Relaxed crystal structures

K3NaH4 (Pm-3m), relaxed in r2SCAN:
{"group": "Pm-3m", "cell": {"a": 5.492}, "sites": [["K", "3c", 0, 0.5, 0.5], ["Na", "1a", 0, 0, 0], ["H", "1b", 0.5, 0.5, 0.5], ["H", "3d", 0.5, 0, 0]]}

Sr3CaO4 (Pm-3m), relaxed in r2SCAN:
{"group": "Pm-3m", "cell": {"a": 5.082}, "sites": [["Sr", "3c", 0, 0.5, 0.5], ["Ca", "1a", 0, 0, 0], ["O", "1b", 0.5, 0.5, 0.5], ["O", "3d", 0.5, 0, 0]]}

Ba3SnS4 (Pm-3m), relaxed in r2SCAN:
{"group": "Pm-3m", "cell": {"a": 6.297}, "sites": [["Ba", "3c", 0, 0.5, 0.5], ["Sn", "1a", 0, 0, 0], ["S", "1b", 0.5, 0.5, 0.5], ["S", "3d", 0.5, 0, 0]]}

Sr3CaO4 (Cmmm), relaxed in r2SCAN:
{"group": "Cmmm", "cell": {"a": 7.18, "b": 10.146, "c": 3.587}, "sites": [["Sr", "2a", 0, 0, 0], ["Sr", "4f", 0.25, 0.25, 0.5], ["Ca", "2b", 0.5, 0, 0], ["O", "4h", 0.2589, 0, 0.5], ["O", "4i", 0, 0.2551, 0]]}
